Relaxed point defects in RhAsSe (P213)

Each is one defect in a periodic cell, named by the atoms that it adds and removes. Nearby atoms may have rearranged, and its site needn't be the most stable one. Unless it was free, the lattice is the bulk crystal's, which may come from another functional.

One Se vacancy (As24Rh24Se23), relaxed in r2SCANh:
71
Lattice="-5.9466 -5.9466 5.9466 -11.8933 0 11.8933 -5.9466 0 -11.8933" pbc="T T T"
Rh -8.954 -0.024 -8.881
As -8.22 -2.259 -8.221
Rh -8.871 -2.948 -6.003
Rh -11.849 -5.897 -5.899
Se -8.215 -0.68 -5.251
As -12.561 -3.652 -5.215
As -11.189 -0.705 -3.683
As -5.256 -0.717 -3.67
Rh -6.003 -2.966 -3.026
Rh -11.947 -2.912 -2.956
Rh -8.972 -0.048 -2.968
Rh -14.882 -0.022 -2.937
Rh -3.003 -0.032 -2.937
As -8.442 -2.533 -2.509
Se -12.59 -5.241 -2.252
As -14.167 -2.265 -2.258
As -15.572 -5.232 -0.695
As -9.624 -5.249 -0.71
Se -17.137 -2.265 -0.694
Se -11.199 -2.269 -0.693
Se -5.278 -2.285 -0.723
Rh -8.911 -3.033 -0.056
Rh -17.813 -5.904 0.031
Rh -11.863 -5.913 0.036
Rh -14.825 -2.994 -0.019
As -18.539 -3.661 0.713
As -12.585 -3.671 0.714
As -6.662 -3.674 0.694
Se -14.15 -0.681 0.71
Se -8.22 -0.718 0.669
Se -2.27 -0.687 0.708
Se -9.616 -3.675 2.271
Se -15.552 -3.645 2.285
As -17.107 -0.651 2.29
As -11.176 -0.702 2.269
As -5.25 -0.698 2.266
Rh -11.92 -2.948 2.946
Rh -5.98 -2.944 2.943
Rh -17.86 -2.924 2.959
Rh -14.842 -0.039 3.031
Rh -8.94 -0.03 2.991
Se -12.61 -5.283 3.68
Se -6.643 -5.252 3.688
Se -18.524 -5.249 3.682
As -14.156 -2.271 3.676
As -8.218 -2.273 3.674
As -15.563 -5.258 5.229
As -9.623 -5.245 5.247
Se -11.185 -2.288 5.249
Se -5.244 -2.261 5.242
As -21.499 -5.211 5.277
Se -17.142 -2.276 5.258
Rh -14.837 -2.994 5.915
Rh -8.877 -2.999 5.92
Rh -17.804 -5.913 5.978
Rh -11.867 -5.921 5.975
Se -8.219 -0.685 6.648
As -18.557 -3.675 6.654
As -12.593 -3.675 6.655
Se -14.168 -0.691 6.656
Se -15.558 -3.673 8.21
Se -9.604 -3.671 8.217
As -11.185 -0.693 8.226
Rh -11.913 -2.939 8.9
Se -18.515 -5.27 9.637
Se -12.589 -5.25 9.622
As -14.163 -2.275 9.625
As -15.565 -5.24 11.186
Rh -17.801 -5.917 11.931
Rh -14.839 -2.998 11.869
Se -15.571 -3.67 14.176
